Relaxed structures from a DFT study of these cases:
- Al (Fm-3m)
- pseudomorphic Al on bare TiN(100)

They can include metastable forms and reference structures, such as a clean host or a free molecule. Learned potentials proposed many of the starting structures, and made any amorphous part.

Whole layers (AlN8Ti8), relaxed in r2SCAN+rVV10 with the first 4 atoms held:
17
Lattice="2.4854 -1.6569 0 1.6569 2.4854 0 0 0 36.8" pbc="T T F"
Ti 0 0 2
N 2.071 0.414 2
N 0 0 4.112
Ti 2.071 0.414 4.112
Ti 2.484 -1.656 6.233
N 2.07 0.415 6.23
N 2.483 -1.655 8.333
Ti 2.069 0.416 8.351
Ti 2.482 -1.655 10.45
N 2.068 0.416 10.453
Ti 2.067 0.417 12.55
N 2.481 -1.654 12.566
Ti 2.481 -1.654 14.668
N 2.067 0.417 14.689
N 2.48 -1.654 16.77
Ti 2.066 0.418 16.75
Al 2.48 -1.653 18.768

Whole layers (AlN8Ti8), relaxed in r2SCAN+rVV10 with the first 4 atoms held:
17
Lattice="2.4854 -1.6569 0 1.6569 2.4854 0 0 0 36.8" pbc="T T F"
Ti 0 0 2
N 2.071 0.414 2
N 0 0 4.112
Ti 2.071 0.414 4.112
Ti 0.001 0 6.237
N 2.072 0.414 6.228
N 0.001 -0.001 8.328
Ti 2.073 0.413 8.355
Ti 0.002 -0.001 10.437
N 2.073 0.413 10.463
N 0.002 -0.001 12.555
Ti 2.074 0.413 12.569
Ti 0.003 -0.002 14.68
N 2.074 0.412 14.702
N 0.003 -0.002 16.776
Ti 2.074 0.412 16.766
Al 2.079 0.409 19.776

Whole layers (AlN8Ti8), relaxed in r2SCAN+rVV10 with the first 4 atoms held:
17
Lattice="2.4854 -1.6569 0 1.6569 2.4854 0 0 0 36.8" pbc="T T F"
Ti 0 0 2
N 2.071 0.414 2
N 0 0 4.112
Ti 2.071 0.414 4.112
Ti 0 0 6.236
N 2.071 0.414 6.23
N 0 0 8.327
Ti 2.071 0.414 8.359
Ti 0 0 10.437
N 2.071 0.414 10.465
N 0 0 12.56
Ti 2.071 0.414 12.566
Ti 0 0 14.685
N 2.071 0.414 14.693
N 0 0 16.796
Ti 2.071 0.414 16.755
Al 1.243 -0.828 19.424

Whole layers (AlN8Ti8), relaxed in PBEsol with the first 4 atoms held:
17
Lattice="2.4854 -1.6569 0 1.6569 2.4854 0 0 0 36.8" pbc="T T F"
Ti 0 0 2
N 2.071 0.414 2
N 0 0 4.112
Ti 2.071 0.414 4.112
Ti 2.485 -1.657 6.212
N 2.071 0.415 6.213
N 2.485 -1.656 8.295
Ti 2.07 0.415 8.323
Ti 2.484 -1.656 10.393
N 2.07 0.415 10.41
N 2.484 -1.656 12.5
Ti 2.07 0.415 12.49
Ti 2.484 -1.656 14.597
N 2.07 0.415 14.595
Ti 2.07 0.415 16.611
N 2.484 -1.656 16.716
Al 2.483 -1.655 18.708

Whole layers (AlN8Ti8), relaxed in rev-vdW-DF2 with the first 4 atoms held:
17
Lattice="2.4854 -1.6569 0 1.6569 2.4854 0 0 0 36.8" pbc="T T F"
Ti 0 0 2
N 2.071 0.414 2
N 0 0 4.112
Ti 2.071 0.414 4.112
Ti 2.485 -1.657 6.234
N 2.071 0.415 6.236
N 2.485 -1.656 8.335
Ti 2.07 0.415 8.366
Ti 2.484 -1.656 10.451
N 2.07 0.415 10.471
N 2.484 -1.656 12.578
Ti 2.07 0.415 12.57
Ti 2.483 -1.655 14.696
N 2.069 0.416 14.69
Ti 2.068 0.417 16.72
N 2.482 -1.654 16.847
Al 2.481 -1.653 18.86

Whole layers (AlN8Ti8), relaxed in RPBE with the first 4 atoms held:
17
Lattice="2.4854 -1.6569 0 1.6569 2.4854 0 0 0 36.8" pbc="T T F"
Ti 0 0 2
N 2.071 0.414 2
N 0 0 4.112
Ti 2.071 0.414 4.112
Ti 2.484 -1.656 6.274
N 2.07 0.415 6.274
N 2.484 -1.656 8.404
Ti 2.07 0.415 8.438
Ti 2.483 -1.655 10.55
N 2.069 0.416 10.575
N 2.483 -1.655 12.713
Ti 2.068 0.416 12.708
Ti 2.482 -1.655 14.862
N 2.068 0.416 14.861
Ti 2.068 0.416 16.92
N 2.482 -1.655 17.051
Al 2.483 -1.655 19.098

Whole layers (Al2N8Ti8), relaxed in r2SCAN+rVV10 with the first 4 atoms held:
18
Lattice="2.4854 -1.6569 0 1.6569 2.4854 0 0 0 36.8" pbc="T T F"
Ti 0 0 2
N 2.071 0.414 2
N 0 0 4.112
Ti 2.071 0.414 4.112
Ti 2.483 -1.656 6.226
N 2.069 0.415 6.232
N 2.482 -1.655 8.321
Ti 2.067 0.416 8.36
Ti 4.137 0.832 10.432
N 2.066 0.417 10.458
Ti 2.064 0.418 12.553
N 4.136 0.832 12.557
N 2.063 0.419 14.651
Ti 4.134 0.833 14.682
Ti 2.062 0.42 16.686
N 4.133 0.834 16.832
Al 4.133 0.834 18.762
Al 2.062 0.42 20.449

Whole layers (Al2N8Ti8), relaxed in r2SCAN+rVV10 with the first 4 atoms held:
18
Lattice="2.4854 -1.6569 0 1.6569 2.4854 0 0 0 36.8" pbc="T T F"
Ti 0 0 2
N 2.071 0.414 2
N 0 0 4.112
Ti 2.071 0.414 4.112
Ti 0 0 6.232
N 2.071 0.414 6.229
N 0.001 0 8.326
Ti 2.072 0.414 8.357
Ti 0.001 0 10.439
N 2.072 0.414 10.46
N 0.001 0 12.559
Ti 2.072 0.415 12.558
Ti 0.001 0.001 14.688
N 2.072 0.415 14.696
N 0.001 0 16.764
Ti 2.072 0.415 16.779
Al 1.25 -0.829 19.47
Al 0.835 1.242 21.395

Whole layers (Al2N8Ti8), relaxed in r2SCAN+rVV10 with the first 4 atoms held:
18
Lattice="2.4854 -1.6569 0 1.6569 2.4854 0 0 0 36.8" pbc="T T F"
Ti 0 0 2
N 2.071 0.414 2
N 0 0 4.112
Ti 2.071 0.414 4.112
Ti 2.485 -1.656 6.236
N 2.071 0.415 6.228
N 2.485 -1.655 8.328
Ti 2.071 0.416 8.354
Ti 2.485 -1.655 10.437
N 2.07 0.416 10.462
N 2.484 -1.654 12.556
Ti 2.07 0.417 12.567
Ti 2.482 -1.652 14.683
N 2.069 0.418 14.703
N 2.485 -1.654 16.77
Ti 2.065 0.422 16.778
Al 2.206 0.321 19.713
Al 1.781 2.4 21.644

Whole layers (Al2N8Ti8), relaxed in PBEsol with the first 4 atoms held:
18
Lattice="2.4854 -1.6569 0 1.6569 2.4854 0 0 0 36.8" pbc="T T F"
Ti 0 0 2
N 2.071 0.414 2
N 0 0 4.112
Ti 2.071 0.414 4.112
Ti 0.001 0 6.21
N 2.072 0.414 6.214
N 0.001 -0.001 8.292
Ti 2.072 0.414 8.327
Ti 0.002 -0.001 10.388
N 2.073 0.414 10.412
N 0.002 -0.001 12.498
Ti 2.073 0.413 12.495
Ti 0.002 -0.001 14.605
N 2.073 0.413 14.58
Ti 2.074 0.413 16.593
N 0.002 -0.001 16.748
Al 0.002 -0.001 18.684
Al 2.073 0.413 20.403

Whole layers (Al2N8Ti8), relaxed in rev-vdW-DF2 with the first 4 atoms held:
18
Lattice="2.4854 -1.6569 0 1.6569 2.4854 0 0 0 36.8" pbc="T T F"
Ti 0 0 2
N 2.071 0.414 2
N 0 0 4.112
Ti 2.071 0.414 4.112
Ti 2.484 -1.656 6.231
N 2.07 0.415 6.235
N 2.483 -1.655 8.33
Ti 2.069 0.416 8.368
Ti 2.482 -1.655 10.443
N 2.068 0.416 10.471
N 2.481 -1.654 12.573
Ti 2.067 0.417 12.572
Ti 2.481 -1.654 14.7
N 2.067 0.417 14.671
Ti 2.066 0.417 16.7
N 2.481 -1.654 16.874
Al 2.481 -1.654 18.82
Al 2.066 0.417 20.57

Whole layers (Al2N8Ti8), relaxed in RPBE with the first 4 atoms held:
18
Lattice="2.4854 -1.6569 0 1.6569 2.4854 0 0 0 36.8" pbc="T T F"
Ti 0 0 2
N 2.071 0.414 2
N 0 0 4.112
Ti 2.071 0.414 4.112
Ti 0 0 6.266
N 2.071 0.414 6.274
N 0 0 8.396
Ti 2.071 0.414 8.442
Ti 0.001 0 10.54
N 2.072 0.414 10.575
N 0.001 -0.001 12.708
Ti 2.072 0.414 12.708
N 2.072 0.414 14.836
Ti 0 0 14.867
Ti 2.072 0.414 16.892
N 0.001 -0.001 17.084
Al 0.001 -0.001 19.059
Al 2.072 0.414 20.837

Whole layers (Al3N8Ti8), relaxed in r2SCAN+rVV10 with the first 4 atoms held:
19
Lattice="2.4854 -1.6569 0 1.6569 2.4854 0 0 0 36.8" pbc="T T F"
Ti 0 0 2
N 2.071 0.414 2
N 0 0 4.112
Ti 2.071 0.414 4.112
Ti 0 0 6.234
N 2.071 0.414 6.231
N 1.657 2.485 8.327
Ti 2.071 0.414 8.36
Ti 1.657 2.484 10.434
N 2.072 0.413 10.466
Ti 2.072 0.413 12.566
N 1.658 2.484 12.561
N 2.072 0.413 14.67
Ti 1.658 2.484 14.684
Ti 2.072 0.412 16.696
N 1.658 2.484 16.838
Al 1.658 2.484 18.79
Al 2.072 0.413 20.535
Al 1.658 2.484 22.381

Whole layers (Al3N8Ti8), relaxed in r2SCAN+rVV10 with the first 4 atoms held:
19
Lattice="2.4854 -1.6569 0 1.6569 2.4854 0 0 0 36.8" pbc="T T F"
Ti 0 0 2
N 2.071 0.414 2
N 0 0 4.112
Ti 2.071 0.414 4.112
Ti 0 0 6.235
N 2.071 0.414 6.229
N 0 0 8.328
Ti 2.071 0.414 8.357
Ti 0 0 10.439
N 2.071 0.414 10.463
N 0.001 0 12.557
Ti 2.072 0.414 12.566
Ti 0 0 14.689
N 2.072 0.414 14.702
N 0.001 -0.001 16.77
Ti 2.071 0.414 16.785
Al 2.102 0.386 19.7
Al 1.685 2.459 21.541
Al 2.099 0.389 23.412

Whole layers (Al3N8Ti8), relaxed in PBEsol with the first 4 atoms held:
19
Lattice="2.4854 -1.6569 0 1.6569 2.4854 0 0 0 36.8" pbc="T T F"
Ti 0 0 2
N 2.071 0.414 2
N 0 0 4.112
Ti 2.071 0.414 4.112
Ti 2.485 -1.656 6.216
N 2.071 0.415 6.213
N 2.485 -1.656 8.295
Ti 2.071 0.416 8.327
Ti 2.485 -1.655 10.388
N 2.071 0.416 10.419
N 2.485 -1.655 12.5
Ti 2.07 0.417 12.503
Ti 2.484 -1.654 14.606
N 2.07 0.417 14.592
Ti 2.07 0.417 16.597
N 2.484 -1.654 16.757
Al 2.484 -1.654 18.715
Al 2.07 0.417 20.5
Al 2.484 -1.655 22.38

Whole layers (Al3N8Ti8), relaxed in rev-vdW-DF2 with the first 4 atoms held:
19
Lattice="2.4854 -1.6569 0 1.6569 2.4854 0 0 0 36.8" pbc="T T F"
Ti 0 0 2
N 2.071 0.414 2
N 0 0 4.112
Ti 2.071 0.414 4.112
Ti 2.485 -1.656 6.236
N 2.071 0.416 6.236
N 2.484 -1.654 8.333
Ti 2.07 0.417 8.369
Ti 2.484 -1.653 10.444
N 2.07 0.418 10.478
N 2.483 -1.652 12.577
Ti 2.069 0.419 12.579
Ti 2.483 -1.652 14.703
N 2.069 0.42 14.685
Ti 2.069 0.42 16.708
N 2.483 -1.651 16.881
Al 2.483 -1.652 18.853
Al 2.069 0.418 20.671
Al 2.484 -1.654 22.611

Whole layers (Al3N8Ti8), relaxed in RPBE with the first 4 atoms held:
19
Lattice="2.4854 -1.6569 0 1.6569 2.4854 0 0 0 36.8" pbc="T T F"
Ti 0 0 2
N 2.071 0.414 2
N 0 0 4.112
Ti 2.071 0.414 4.112
Ti 0 0 6.272
N 2.071 0.414 6.274
Ti 2.071 0.414 8.443
N 1.657 2.485 8.399
Ti 1.657 2.485 10.541
N 2.071 0.413 10.579
Ti 2.072 0.413 12.712
N 1.657 2.484 12.709
N 2.072 0.413 14.851
Ti 1.657 2.484 14.869
Ti 2.072 0.413 16.907
N 1.657 2.484 17.081
Al 1.657 2.485 19.095
Al 2.072 0.414 20.967
Al 1.657 2.485 22.923
